Relaxed structures from a DFT study of an adlayer of Al(CH3) on Ni(111)

They can include metastable forms and reference structures, such as a clean host or a free molecule. Learned potentials proposed many of the starting structures, and made any amorphous part.

A slab (Al7C7H21Ni64, net moment 32.4 μB), relaxed in rev-vdW-DF2 with the first 32 atoms held:
99
Lattice="9.8909 0 0 -4.9455 8.5658 0 0 0 25" pbc="T T F"
Ni 0 0 6
Ni 2.473 0 6
Ni 4.946 0 6
Ni 7.418 0 6
Ni -1.236 2.141 6
Ni 1.236 2.141 6
Ni 3.709 2.141 6
Ni 6.182 2.141 6
Ni -2.473 4.283 6
Ni 0 4.283 6
Ni 2.473 4.283 6
Ni 4.946 4.283 6
Ni -3.709 6.424 6
Ni -1.236 6.424 6
Ni 1.236 6.424 6
Ni 3.709 6.424 6
Ni 0 1.428 8.019
Ni 2.473 1.428 8.019
Ni 4.946 1.428 8.019
Ni 7.418 1.428 8.019
Ni -1.236 3.569 8.019
Ni 1.236 3.569 8.019
Ni 3.709 3.569 8.019
Ni 6.182 3.569 8.019
Ni -2.473 5.71 8.019
Ni 0 5.71 8.019
Ni 2.473 5.71 8.019
Ni 4.946 5.71 8.019
Ni -3.709 7.852 8.019
Ni -1.236 7.852 8.019
Ni 1.236 7.852 8.019
Ni 3.709 7.852 8.019
Ni 1.241 0.686 10.002
Ni 6.203 0.719 10.018
Ni 8.657 0.716 10.027
Ni -0.001 2.874 9.997
Ni 2.5 2.856 10.042
Ni 7.417 2.851 10.04
Ni 3.708 4.994 10.048
Ni 6.196 4.983 10.006
Ni -2.45 7.141 10.044
Ni 0.001 7.134 10.019
Ni 2.485 7.117 10.03
Ni 4.953 7.13 10.041
Ni 3.701 0.721 10.062
Ni 4.945 2.837 10.069
Ni -1.224 4.997 10.079
Ni 1.254 4.982 10.056
Ni 1.201 2.099 11.903
Ni 5.005 0.002 11.978
Ni -1.196 2.181 12.041
Ni 4.972 4.316 12.001
Ni -3.642 6.374 12.005
Ni 1.222 6.424 12.027
Ni 2.483 8.506 12.043
Ni -0.024 0.046 12.071
Ni 7.397 4.248 12.088
Ni 0.072 4.251 12.139
Ni -2.543 8.556 12.139
Ni 6.221 2.103 12.157
Ni 2.519 4.256 12.192
Ni 3.761 6.428 12.159
Ni -1.21 6.462 12.171
Ni 3.703 2.08 12.273
Al 7.67 1.275 13.911
Al 1.973 2.67 13.926
Al 5.076 3.114 13.949
Al -1.272 4.921 13.945
Al 5.299 7.238 13.902
Al -1.071 8.212 13.922
Al 2.359 5.853 13.952
C 1.547 2.409 15.834
C 7.795 1.133 15.876
C 5.034 3.442 15.898
C -1.366 4.797 15.912
C 2.167 5.983 15.916
C 5.56 7.213 15.858
C -0.8 8.368 15.873
H 1.278 1.356 16.003
H 5.169 0.157 16.068
H 0.684 3.025 16.125
H 4.236 4.158 16.148
H -3.317 7.55 16.117
H 7.593 0.101 16.198
H 8.805 1.403 16.218
H -1.536 3.76 16.233
H 5.986 3.863 16.25
H 1.372 6.701 16.168
H 3.451 0.531 16.316
H -2.191 5.412 16.3
H 5.435 6.193 16.252
H 7.077 1.79 16.387
H 1.898 5.015 16.36
H -0.435 5.147 16.381
H 3.094 6.325 16.396
H -0.932 7.413 16.399
H 4.847 7.867 16.377
H 4.841 2.517 16.46
H 2.383 2.658 16.504

A slab (Al7C7H21Ni64, net moment 32.4 μB), relaxed in rev-vdW-DF2 with the first 32 atoms held:
99
Lattice="9.8909 0 0 -4.9455 8.5658 0 0 0 25" pbc="T T F"
Ni 0 0 6
Ni 2.473 0 6
Ni 4.946 0 6
Ni 7.418 0 6
Ni -1.236 2.141 6
Ni 1.236 2.141 6
Ni 3.709 2.141 6
Ni 6.182 2.141 6
Ni -2.473 4.283 6
Ni 0 4.283 6
Ni 2.473 4.283 6
Ni 4.946 4.283 6
Ni -3.709 6.424 6
Ni -1.236 6.424 6
Ni 1.236 6.424 6
Ni 3.709 6.424 6
Ni 0 1.428 8.019
Ni 2.473 1.428 8.019
Ni 4.946 1.428 8.019
Ni 7.418 1.428 8.019
Ni -1.236 3.569 8.019
Ni 1.236 3.569 8.019
Ni 3.709 3.569 8.019
Ni 6.182 3.569 8.019
Ni -2.473 5.71 8.019
Ni 0 5.71 8.019
Ni 2.473 5.71 8.019
Ni 4.946 5.71 8.019
Ni -3.709 7.852 8.019
Ni -1.236 7.852 8.019
Ni 1.236 7.852 8.019
Ni 3.709 7.852 8.019
Ni 1.242 0.685 10.003
Ni 6.204 0.719 10.017
Ni 8.658 0.715 10.027
Ni 0.001 2.874 9.996
Ni 2.502 2.855 10.042
Ni 7.418 2.851 10.04
Ni 3.709 4.994 10.049
Ni 6.197 4.982 10.006
Ni -2.449 7.141 10.045
Ni 0.002 7.132 10.019
Ni 2.486 7.116 10.031
Ni 4.954 7.13 10.041
Ni 3.702 0.72 10.062
Ni 4.946 2.836 10.069
Ni -1.223 4.997 10.078
Ni 1.255 4.982 10.055
Ni 1.203 2.1 11.904
Ni 5.007 0 11.977
Ni -1.194 2.182 12.038
Ni 4.974 4.315 12.002
Ni -3.64 6.373 12.002
Ni 1.225 6.422 12.032
Ni 2.484 8.504 12.04
Ni -0.023 0.046 12.073
Ni 7.398 4.247 12.089
Ni 0.074 4.25 12.132
Ni -2.54 8.556 12.146
Ni 6.227 2.1 12.156
Ni 2.52 4.253 12.192
Ni 3.764 6.428 12.16
Ni -1.208 6.46 12.172
Ni 3.71 2.08 12.271
Al 7.687 1.267 13.909
Al 1.992 2.653 13.927
Al 5.09 3.11 13.949
Al -1.262 4.914 13.944
Al 5.312 7.238 13.901
Al -1.061 8.2 13.924
Al 2.368 5.846 13.954
C 1.569 2.397 15.837
C 7.815 1.122 15.873
C 5.053 3.431 15.899
C -1.344 4.785 15.912
C 2.188 5.972 15.919
C 5.58 7.202 15.857
C -0.779 8.356 15.873
H 1.3 1.344 16.009
H 5.192 0.143 16.062
H 0.708 3.014 16.129
H -3.296 7.54 16.114
H 7.614 0.09 16.195
H 8.826 1.391 16.213
H -1.511 3.746 16.229
H 6.006 3.851 16.25
H 4.255 4.144 16.155
H 5.459 6.18 16.245
H 1.396 6.69 16.18
H 3.475 0.518 16.32
H -2.168 5.397 16.307
H 7.099 1.778 16.387
H 1.92 5.002 16.362
H -0.411 5.135 16.376
H 3.119 6.311 16.394
H -0.908 7.4 16.399
H 4.868 7.852 16.383
H 4.863 2.503 16.458
H 2.408 2.646 16.502

A slab (Al7C7H21Ni64, net moment 32.4 μB), relaxed in rev-vdW-DF2 with the first 32 atoms held:
99
Lattice="9.8909 0 0 -4.9455 8.5658 0 0 0 25" pbc="T T F"
Ni 0 0 6
Ni 2.473 0 6
Ni 4.946 0 6
Ni 7.418 0 6
Ni -1.236 2.141 6
Ni 1.236 2.141 6
Ni 3.709 2.141 6
Ni 6.182 2.141 6
Ni -2.473 4.283 6
Ni 0 4.283 6
Ni 2.473 4.283 6
Ni 4.946 4.283 6
Ni -3.709 6.424 6
Ni -1.236 6.424 6
Ni 1.236 6.424 6
Ni 3.709 6.424 6
Ni 0 1.428 8.019
Ni 2.473 1.428 8.019
Ni 4.946 1.428 8.019
Ni 7.418 1.428 8.019
Ni -1.236 3.569 8.019
Ni 1.236 3.569 8.019
Ni 3.709 3.569 8.019
Ni 6.182 3.569 8.019
Ni -2.473 5.71 8.019
Ni 0 5.71 8.019
Ni 2.473 5.71 8.019
Ni 4.946 5.71 8.019
Ni -3.709 7.852 8.019
Ni -1.236 7.852 8.019
Ni 1.236 7.852 8.019
Ni 3.709 7.852 8.019
Ni 1.247 0.693 10.016
Ni 6.198 0.716 10.048
Ni 8.646 0.713 10.032
Ni 4.947 2.83 10.043
Ni 0.013 2.856 10.019
Ni 1.246 4.974 10.046
Ni 3.7 5.006 10.005
Ni 6.215 4.987 9.995
Ni -2.457 7.141 10.039
Ni -0.001 7.133 10.007
Ni 2.479 7.135 10.042
Ni 4.962 7.134 10.025
Ni 3.71 0.722 10.068
Ni 7.414 2.845 10.055
Ni 2.498 2.859 10.065
Ni -1.225 4.985 10.078
Ni 4.962 4.333 11.905
Ni 9.867 0.02 12.036
Ni 1.237 2.087 11.977
Ni -1.199 2.154 12.035
Ni -3.663 6.368 12.033
Ni 1.192 6.39 12.005
Ni 0.048 8.527 12.001
Ni 7.387 4.236 12.133
Ni 2.535 4.347 12.149
Ni 3.794 6.423 12.077
Ni -1.223 6.46 12.089
Ni 6.165 2.116 12.191
Ni 0.05 4.241 12.168
Ni -2.497 8.547 12.157
Ni 2.482 8.518 12.161
Ni 3.687 2.169 12.268
Al 3.89 0.458 13.949
Al 1.482 3.244 13.923
Al 5.026 3.37 13.927
Al -1.258 5.061 13.943
Al 2.408 6.773 13.905
Al -3.951 7.697 13.907
Al 7.617 1.454 13.956
C 5.023 3.865 15.837
C 4.182 0.33 15.9
C 7.814 1.544 15.921
C 1.471 2.918 15.872
C -1.337 5.195 15.91
C 2.238 6.557 15.859
C -4.145 7.657 15.871
H 4.245 4.623 16.013
H 1.262 1.853 16.056
H 5.989 4.304 16.123
H 2.02 5.51 16.113
H 5.198 0.664 16.159
H -1.06 1.87 16.183
H -2.154 5.859 16.226
H 5.472 6.646 16.209
H 1.414 7.174 16.246
H 4.951 8.346 16.19
H 2.446 3.15 16.324
H -0.396 5.601 16.31
H -0.878 7.861 16.25
H 7.641 0.567 16.393
H 7.107 2.26 16.363
H 0.707 3.507 16.397
H -1.504 4.212 16.372
H 3.156 6.845 16.39
H -3.221 7.949 16.387
H 3.471 0.959 16.456
H 4.825 3.014 16.504

A slab (Al8C8H24Ni64, net moment 31.4 μB), relaxed in rev-vdW-DF2 with the first 32 atoms held:
104
Lattice="9.8909 0 0 -4.9455 8.5658 0 0 0 25" pbc="T T F"
Ni 0 0 6
Ni 2.473 0 6
Ni 4.946 0 6
Ni 7.418 0 6
Ni -1.236 2.141 6
Ni 1.236 2.141 6
Ni 3.709 2.141 6
Ni 6.182 2.141 6
Ni -2.473 4.283 6
Ni 0 4.283 6
Ni 2.473 4.283 6
Ni 4.946 4.283 6
Ni -3.709 6.424 6
Ni -1.236 6.424 6
Ni 1.236 6.424 6
Ni 3.709 6.424 6
Ni 0 1.428 8.019
Ni 2.473 1.428 8.019
Ni 4.946 1.428 8.019
Ni 7.418 1.428 8.019
Ni -1.236 3.569 8.019
Ni 1.236 3.569 8.019
Ni 3.709 3.569 8.019
Ni 6.182 3.569 8.019
Ni -2.473 5.71 8.019
Ni 0 5.71 8.019
Ni 2.473 5.71 8.019
Ni 4.946 5.71 8.019
Ni -3.709 7.852 8.019
Ni -1.236 7.852 8.019
Ni 1.236 7.852 8.019
Ni 3.709 7.852 8.019
Ni 1.248 0.708 10.037
Ni 3.715 0.708 10.039
Ni 6.193 0.71 10.04
Ni 8.657 0.712 10.04
Ni 2.479 2.825 10.012
Ni 4.952 2.86 10.024
Ni 7.428 2.851 10.035
Ni 1.234 4.989 10.029
Ni 3.708 4.999 10.008
Ni 6.208 4.999 10.034
Ni -2.462 7.12 10.031
Ni 0.008 7.145 10.042
Ni 2.48 7.127 10.023
Ni 4.953 7.141 10.049
Ni 0.009 2.857 10.062
Ni -1.227 4.99 10.062
Ni 2.493 4.218 11.974
Ni 4.956 4.355 11.998
Ni -2.459 8.513 12.041
Ni 0.016 0.057 12.068
Ni 4.962 0.06 12.091
Ni 1.275 2.129 12.124
Ni 8.649 2.13 12.111
Ni 3.738 2.154 12.103
Ni 6.194 2.151 12.075
Ni 7.428 4.243 12.106
Ni 0.025 4.324 12.136
Ni -3.695 6.429 12.125
Ni -1.208 6.433 12.112
Ni 1.267 6.41 12.075
Ni 3.705 6.408 12.104
Ni 2.49 8.508 12.061
Al 2.581 1.247 13.929
Al 7.342 1.277 13.928
Al 5.008 3.098 13.892
Al 2.445 5.431 13.89
Al 0.109 7.248 13.931
Al 4.886 7.274 13.929
Al -0.007 2.87 13.955
Al -2.422 5.645 13.956
C 5.084 3.553 15.812
C 2.358 4.961 15.805
C 2.707 1.03 15.892
C 7.114 1.231 15.894
C -0.089 2.801 15.933
H 2.662 3.917 15.927
H 4.784 4.597 15.939
C -2.342 5.697 15.934
C 0.339 7.284 15.898
C 4.753 7.473 15.894
H 2.307 0.057 16.206
H 3.755 1.077 16.204
H 6.06 1.1 16.154
H 6.104 3.444 16.18
H 1.332 5.059 16.16
H 1.394 7.411 16.159
H 3.702 7.436 16.199
H -4.727 8.436 16.221
H -0.222 1.766 16.272
H 7.452 2.166 16.345
H -0.943 3.377 16.307
H -1.488 5.122 16.306
H -0.001 6.349 16.347
H -2.216 6.729 16.283
H 7.684 0.425 16.366
H 2.164 1.804 16.445
H 4.436 2.938 16.447
H 0.808 3.2 16.409
H 6.651 5.291 16.403
H 5.281 6.685 16.441
H -0.228 8.09 16.372
H 2.994 5.575 16.452

A slab (Al8C8H24Ni64, net moment 31.4 μB), relaxed in rev-vdW-DF2 with the first 32 atoms held:
104
Lattice="9.8909 0 0 -4.9455 8.5658 0 0 0 25" pbc="T T F"
Ni 0 0 6
Ni 2.473 0 6
Ni 4.946 0 6
Ni 7.418 0 6
Ni -1.236 2.141 6
Ni 1.236 2.141 6
Ni 3.709 2.141 6
Ni 6.182 2.141 6
Ni -2.473 4.283 6
Ni 0 4.283 6
Ni 2.473 4.283 6
Ni 4.946 4.283 6
Ni -3.709 6.424 6
Ni -1.236 6.424 6
Ni 1.236 6.424 6
Ni 3.709 6.424 6
Ni 0 1.428 8.019
Ni 2.473 1.428 8.019
Ni 4.946 1.428 8.019
Ni 7.418 1.428 8.019
Ni -1.236 3.569 8.019
Ni 1.236 3.569 8.019
Ni 3.709 3.569 8.019
Ni 6.182 3.569 8.019
Ni -2.473 5.71 8.019
Ni 0 5.71 8.019
Ni 2.473 5.71 8.019
Ni 4.946 5.71 8.019
Ni -3.709 7.852 8.019
Ni -1.236 7.852 8.019
Ni 1.236 7.852 8.019
Ni 3.709 7.852 8.019
Ni 1.243 0.687 10.013
Ni 3.715 0.719 10.03
Ni 6.192 0.703 10.032
Ni 0 2.847 10.033
Ni 2.473 2.857 10.015
Ni 4.968 2.855 10.033
Ni -1.229 5.004 10.037
Ni 1.245 4.987 10.027
Ni 6.192 4.972 10.023
Ni -2.468 7.135 10.027
Ni 0.015 7.137 10.041
Ni 2.478 7.134 10.048
Ni 4.95 7.131 10.033
Ni 8.664 0.717 10.06
Ni 7.431 2.848 10.059
Ni 3.718 4.998 10.057
Ni 1.26 2.076 11.986
Ni 3.723 2.211 12.015
Ni 6.195 6.366 12.004
Ni 2.492 0.005 12.105
Ni 4.953 0.013 12.091
Ni 6.195 2.096 12.075
Ni -1.211 2.183 12.145
Ni -2.44 4.296 12.112
Ni 0.025 4.275 12.068
Ni 2.467 4.266 12.111
Ni 4.972 4.28 12.133
Ni 1.25 6.372 12.076
Ni -1.225 6.49 12.068
Ni 3.727 6.474 12.095
Ni -4.902 8.547 12.111
Ni 2.476 8.558 12.111
Al 3.72 0.937 13.908
Al 1.176 3.309 13.893
Al 6.272 3.446 13.945
Al -1.122 5.147 13.923
Al 3.665 5.087 13.943
Al -3.62 7.612 13.914
Al 1.187 7.734 13.934
Al 8.689 0.715 13.955
C 3.695 1.365 15.841
C 1.008 2.905 15.817
C 8.705 0.59 15.933
C 6.398 3.353 15.917
C 3.572 5.225 15.916
C -0.871 5.304 15.88
C -3.513 7.225 15.851
C 1.044 7.759 15.907
H 1.341 1.88 15.99
H 3.515 2.438 15.966
H -3.516 6.139 15.996
H -0.039 2.972 16.123
H 0.197 5.327 16.117
H 7.386 2.978 16.201
H 2.528 5.316 16.238
H 0.014 7.593 16.227
H 3.525 8.127 16.23
H 6.306 0.169 16.286
H 4.643 1.117 16.319
H 5.648 2.684 16.349
H 4.115 6.106 16.279
H -1.32 6.221 16.265
H -2.584 7.609 16.285
H 2.912 0.836 16.393
H -0.215 0.856 16.352
H 7.958 1.243 16.398
H 3.998 4.347 16.418
H 6.274 4.336 16.388
H -1.316 4.473 16.432
H 1.675 7.002 16.386
H -4.34 7.643 16.428
H 1.595 3.561 16.469

A slab (Al8C8H24Ni64, net moment 31.8 μB), relaxed in rev-vdW-DF2 with the first 32 atoms held:
104
Lattice="9.8909 0 0 -4.9455 8.5658 0 0 0 25" pbc="T T F"
Ni 0 0 6
Ni 2.473 0 6
Ni 4.946 0 6
Ni 7.418 0 6
Ni -1.236 2.141 6
Ni 1.236 2.141 6
Ni 3.709 2.141 6
Ni 6.182 2.141 6
Ni -2.473 4.283 6
Ni 0 4.283 6
Ni 2.473 4.283 6
Ni 4.946 4.283 6
Ni -3.709 6.424 6
Ni -1.236 6.424 6
Ni 1.236 6.424 6
Ni 3.709 6.424 6
Ni 0 1.428 8.019
Ni 2.473 1.428 8.019
Ni 4.946 1.428 8.019
Ni 7.418 1.428 8.019
Ni -1.236 3.569 8.019
Ni 1.236 3.569 8.019
Ni 3.709 3.569 8.019
Ni 6.182 3.569 8.019
Ni -2.473 5.71 8.019
Ni 0 5.71 8.019
Ni 2.473 5.71 8.019
Ni 4.946 5.71 8.019
Ni -3.709 7.852 8.019
Ni -1.236 7.852 8.019
Ni 1.236 7.852 8.019
Ni 3.709 7.852 8.019
Ni 1.23 0.706 10.033
Ni 3.732 0.705 10.029
Ni 0.004 2.84 10.03
Ni 2.48 2.828 10.019
Ni 4.957 2.84 10.027
Ni 7.428 2.876 10.015
Ni 1.233 4.983 9.969
Ni 3.729 4.982 9.968
Ni -0.013 7.138 10.046
Ni 4.975 7.14 10.045
Ni 2.482 7.163 10.012
Ni 6.202 0.705 10.088
Ni 8.65 0.706 10.092
Ni -1.226 5.007 10.072
Ni 6.187 5.007 10.072
Ni -2.465 7.117 10.089
Ni 2.49 4.305 11.937
Ni 1.289 6.366 11.931
Ni 3.691 6.364 11.928
Ni 2.491 0.047 11.983
Ni -1.261 2.187 12.05
Ni 6.24 2.186 12.041
Ni 0.098 4.244 12.034
Ni 4.88 4.24 12.042
Ni 4.957 0.003 12.146
Ni 1.251 2.128 12.123
Ni 3.728 2.125 12.117
Ni -2.458 4.289 12.119
Ni 0.021 0.003 12.15
Ni -1.164 6.425 12.301
Ni 6.142 6.425 12.29
Ni 2.487 8.528 12.357
Al 5.139 1.527 13.947
Al 2.495 3.111 13.884
Al 0.796 7.247 13.939
Al 4.15 7.259 13.937
Al -0.148 1.526 13.954
Al -1.019 4.654 13.968
Al 5.996 4.678 13.971
Al -2.469 7.534 13.983
C 2.496 3.369 15.838
C -0.301 1.502 15.927
C 5.291 1.506 15.921
C -0.969 4.584 15.945
C 5.951 4.604 15.948
C 0.974 6.967 15.883
C 3.99 6.973 15.881
C -2.46 8.033 15.896
H 2.503 0.561 15.982
H 1.621 3.949 16.145
H 3.382 3.931 16.147
H 1.505 6.033 16.087
H 3.46 6.037 16.086
H 6.356 1.477 16.2
H 8.524 1.48 16.205
H 4.808 0.622 16.346
H -1.496 3.707 16.325
H 6.472 3.722 16.326
H 0.049 4.564 16.339
H 4.934 4.591 16.343
H 1.539 7.784 16.338
H 3.427 7.787 16.344
H 0.175 0.615 16.352
H 0.155 2.377 16.393
H 2.486 2.429 16.404
H 4.84 2.385 16.386
H -1.456 5.473 16.361
H 6.445 5.488 16.366
H 0.008 6.912 16.389
H 4.96 6.917 16.378
H -3.343 7.678 16.436
H -1.584 7.652 16.432

A slab (Al8C8H24Ni64, net moment 31.4 μB), relaxed in rev-vdW-DF2 with the first 32 atoms held:
104
Lattice="9.8909 0 0 -4.9455 8.5658 0 0 0 25" pbc="T T F"
Ni 0 0 6
Ni 2.473 0 6
Ni 4.946 0 6
Ni 7.418 0 6
Ni -1.236 2.141 6
Ni 1.236 2.141 6
Ni 3.709 2.141 6
Ni 6.182 2.141 6
Ni -2.473 4.283 6
Ni 0 4.283 6
Ni 2.473 4.283 6
Ni 4.946 4.283 6
Ni -3.709 6.424 6
Ni -1.236 6.424 6
Ni 1.236 6.424 6
Ni 3.709 6.424 6
Ni 0 1.428 8.019
Ni 2.473 1.428 8.019
Ni 4.946 1.428 8.019
Ni 7.418 1.428 8.019
Ni -1.236 3.569 8.019
Ni 1.236 3.569 8.019
Ni 3.709 3.569 8.019
Ni 6.182 3.569 8.019
Ni -2.473 5.71 8.019
Ni 0 5.71 8.019
Ni 2.473 5.71 8.019
Ni 4.946 5.71 8.019
Ni -3.709 7.852 8.019
Ni -1.236 7.852 8.019
Ni 1.236 7.852 8.019
Ni 3.709 7.852 8.019
Ni 1.228 0.722 10.035
Ni 3.709 0.703 10.023
Ni 6.19 0.708 10.039
Ni 8.671 0.717 10.032
Ni 7.416 2.844 10.042
Ni 2.478 2.851 10.037
Ni 4.95 2.853 10.041
Ni -1.222 4.985 10.029
Ni 3.717 4.985 10.039
Ni 6.195 4.993 10.025
Ni -2.467 7.12 10.006
Ni 0.029 7.144 10.013
Ni 2.478 7.137 10.037
Ni 4.947 7.129 10.047
Ni 0.008 2.852 10.062
Ni 1.238 4.989 10.062
Ni 7.47 0.009 12.045
Ni -1.177 6.446 11.977
Ni -2.526 8.509 11.993
Ni 1.28 2.141 12.112
Ni 3.71 2.114 12.076
Ni 6.136 2.095 12.088
Ni 8.65 2.131 12.11
Ni -2.46 4.284 12.077
Ni -0.033 4.253 12.132
Ni 2.503 4.253 12.109
Ni 5 4.299 12.068
Ni -3.676 6.399 12.102
Ni 1.244 6.43 12.127
Ni 3.666 6.38 12.06
Ni 4.95 8.542 12.127
Ni -0.007 8.553 12.101
Al 3.48 0.609 13.888
Al 7.28 2.858 13.93
Al 3.892 3.537 13.931
Al -2.203 5.787 13.892
Al 4.867 6.978 13.926
Al 1.351 7.994 13.931
Al 0.042 1.461 13.958
Al 1.237 4.942 13.954
C 3.029 0.449 15.803
C -1.767 5.95 15.81
C -0.061 1.494 15.936
C 7.127 3.036 15.896
C 4.035 3.358 15.898
C 1.327 4.897 15.932
H -1.016 6.735 15.937
C 4.751 6.754 15.889
H -2.667 8.228 15.924
C 1.457 8.206 15.896
H 5.843 0.531 16.202
H 2.6 1.386 16.159
H 4.672 2.508 16.159
H 6.485 3.883 16.155
H -1.343 5.013 16.173
H 5.308 5.86 16.191
H 3.71 6.625 16.209
H 2.496 8.332 16.226
H 8.867 1.092 16.271
H 0.012 2.52 16.315
H -1.787 3.212 16.349
H 3.054 3.183 16.344
H 1.253 3.868 16.301
H 2.286 5.299 16.281
H 0.731 0.913 16.411
H 6.713 2.139 16.367
H 4.447 4.252 16.373
H 0.529 5.472 16.404
H -2.623 6.195 16.449
H 1.038 7.353 16.44
H 5.166 7.601 16.444
H 3.879 0.207 16.451

A slab (Al9C9H27Ni64, net moment 31.3 μB), relaxed in rev-vdW-DF2 with the first 32 atoms held:
109
Lattice="9.8909 0 0 -4.9455 8.5658 0 0 0 25" pbc="T T F"
Ni 0 0 6
Ni 2.473 0 6
Ni 4.946 0 6
Ni 7.418 0 6
Ni -1.236 2.141 6
Ni 1.236 2.141 6
Ni 3.709 2.141 6
Ni 6.182 2.141 6
Ni -2.473 4.283 6
Ni 0 4.283 6
Ni 2.473 4.283 6
Ni 4.946 4.283 6
Ni -3.709 6.424 6
Ni -1.236 6.424 6
Ni 1.236 6.424 6
Ni 3.709 6.424 6
Ni 0 1.428 8.019
Ni 2.473 1.428 8.019
Ni 4.946 1.428 8.019
Ni 7.418 1.428 8.019
Ni -1.236 3.569 8.019
Ni 1.236 3.569 8.019
Ni 3.709 3.569 8.019
Ni 6.182 3.569 8.019
Ni -2.473 5.71 8.019
Ni 0 5.71 8.019
Ni 2.473 5.71 8.019
Ni 4.946 5.71 8.019
Ni -3.709 7.852 8.019
Ni -1.236 7.852 8.019
Ni 1.236 7.852 8.019
Ni 3.709 7.852 8.019
Ni -2.5 7.137 9.916
Ni 0.04 7.138 9.918
Ni 1.21 0.716 10.029
Ni 3.718 0.748 9.985
Ni 6.222 0.719 10.032
Ni -1.23 4.966 9.966
Ni 1.263 4.973 10.043
Ni 6.17 4.972 10.049
Ni -0.006 2.836 10.073
Ni 7.437 2.839 10.078
Ni 2.486 2.856 10.108
Ni 4.948 2.856 10.113
Ni 3.716 4.979 10.12
Ni 2.493 7.145 10.059
Ni 4.937 7.144 10.059
Ni 8.661 0.71 10.163
Ni -1.225 6.494 11.78
Ni -2.419 8.508 11.885
Ni -0.026 8.508 11.891
Ni -0.012 4.332 12.048
Ni -3.604 6.431 11.978
Ni 1.156 6.425 11.983
Ni 1.263 2.095 12.106
Ni 6.192 2.103 12.116
Ni -2.418 4.345 12.059
Ni 3.724 6.418 12.128
Ni 3.724 2.035 12.268
Ni -1.219 2.169 12.331
Ni 2.438 4.283 12.309
Ni 5.016 4.289 12.318
Ni -4.865 8.501 12.298
Ni 2.417 8.499 12.297
Al -1.171 5.579 13.782
Al 1.931 0.679 13.909
Al 5.511 0.698 13.913
Al 2.247 6.238 13.949
Al 0.574 3.264 13.979
Al 6.871 3.294 13.987
Al 5.204 6.246 13.951
Al 8.664 0.603 14.133
Al 3.725 3.452 14.128
C -1.216 6.165 15.646
H -0.715 7.132 15.7
C 2.071 0.538 15.871
C 5.372 0.527 15.876
C 2.09 6.246 15.92
C 5.363 6.245 15.923
C 0.444 3.375 15.954
C 6.994 3.37 15.968
H -2.251 6.3 15.958
C 8.668 0.54 16.121
C 3.722 3.389 16.117
H 4.334 0.501 16.207
H 1.045 6.25 16.232
H -2.34 8.201 16.171
H 0.911 8.183 16.228
H 1.081 0.511 16.328
H 2.598 1.396 16.287
H -0.603 3.4 16.257
H -2.368 4.263 16.307
H 0.917 4.285 16.321
H 5.902 5.362 16.267
H -3.994 7.124 16.284
H 2.571 7.125 16.35
H 5.855 1.369 16.374
H 0.918 2.525 16.448
H 7.53 2.502 16.354
H 6.006 3.376 16.43
H 2.565 5.366 16.353
H -0.739 5.484 16.355
H 4.382 6.237 16.399
H 7.654 0.523 16.526
H -0.714 1.407 16.547
H 4.228 2.496 16.489
H 2.706 3.381 16.514
H 4.233 4.256 16.541
H 4.235 8.214 16.486

A slab (Al9C9H27Ni64, net moment 31.3 μB), relaxed in rev-vdW-DF2 with the first 32 atoms held:
109
Lattice="9.8909 0 0 -4.9455 8.5658 0 0 0 25" pbc="T T F"
Ni 0 0 6
Ni 2.473 0 6
Ni 4.946 0 6
Ni 7.418 0 6
Ni -1.236 2.141 6
Ni 1.236 2.141 6
Ni 3.709 2.141 6
Ni 6.182 2.141 6
Ni -2.473 4.283 6
Ni 0 4.283 6
Ni 2.473 4.283 6
Ni 4.946 4.283 6
Ni -3.709 6.424 6
Ni -1.236 6.424 6
Ni 1.236 6.424 6
Ni 3.709 6.424 6
Ni 0 1.428 8.019
Ni 2.473 1.428 8.019
Ni 4.946 1.428 8.019
Ni 7.418 1.428 8.019
Ni -1.236 3.569 8.019
Ni 1.236 3.569 8.019
Ni 3.709 3.569 8.019
Ni 6.182 3.569 8.019
Ni -2.473 5.71 8.019
Ni 0 5.71 8.019
Ni 2.473 5.71 8.019
Ni 4.946 5.71 8.019
Ni -3.709 7.852 8.019
Ni -1.236 7.852 8.019
Ni 1.236 7.852 8.019
Ni 3.709 7.852 8.019
Ni 2.466 2.818 9.915
Ni 3.738 5.02 9.92
Ni 3.706 0.675 10.028
Ni -0.018 2.845 10.048
Ni 4.987 2.833 9.982
Ni 1.223 5.005 9.966
Ni 6.215 5.017 10.033
Ni 2.475 7.161 10.048
Ni 1.245 0.69 10.058
Ni 6.197 0.712 10.107
Ni 8.652 0.716 10.122
Ni 7.428 2.845 10.109
Ni -1.232 5.009 10.079
Ni -0.01 7.129 10.073
Ni 4.968 7.14 10.062
Ni -2.465 7.132 10.163
Ni 2.555 4.229 11.778
Ni 3.706 2.19 11.884
Ni 4.902 4.26 11.894
Ni 1.313 2.201 11.974
Ni 3.687 6.323 11.987
Ni 1.29 6.359 12.05
Ni 4.939 0.016 12.106
Ni 0.101 4.269 12.061
Ni 7.411 4.278 12.119
Ni -4.926 8.554 12.128
Ni 2.478 0.075 12.294
Ni -1.177 2.175 12.312
Ni 6.117 2.179 12.26
Ni -1.184 6.395 12.33
Ni 6.118 6.38 12.296
Ni 2.473 8.508 12.311
Al 1.806 4.737 13.783
Al 4.046 1.302 13.906
Al 0.607 1.363 13.948
Al 5.855 4.415 13.915
Al -1.106 4.309 13.991
Al 0.669 7.406 13.981
Al 4.071 7.366 13.95
Al 7.348 1.481 14.124
Al -2.544 7.181 14.13
C 2.294 4.396 15.645
H 3.382 4.346 15.698
C 0.705 1.488 15.919
C 4.008 1.489 15.869
C 5.649 4.355 15.879
C 4.015 7.218 15.921
H 1.895 3.43 15.951
C -0.967 4.342 15.973
C 0.708 7.228 15.955
C 7.303 1.496 16.113
C -2.584 7.205 16.119
H 3.497 2.404 16.175
H 5.111 3.464 16.2
H 5.103 5.223 16.248
H 3.499 6.31 16.233
H 3.493 0.645 16.329
H 1.737 1.506 16.268
H 5.018 1.515 16.277
H 0.216 2.395 16.275
H 0.072 4.346 16.306
H 0.208 6.308 16.257
H 1.734 7.181 16.318
H 5.021 7.193 16.341
H 0.21 0.64 16.394
H -1.454 3.474 16.418
H 6.623 4.348 16.371
H 1.942 5.145 16.358
H -1.449 5.231 16.38
H 3.495 8.068 16.363
H 6.791 0.617 16.506
H 8.312 1.501 16.531
H 6.784 2.377 16.495
H -3.101 6.331 16.52
H -1.574 7.209 16.535
H -3.096 8.091 16.495
H 0.211 8.062 16.455
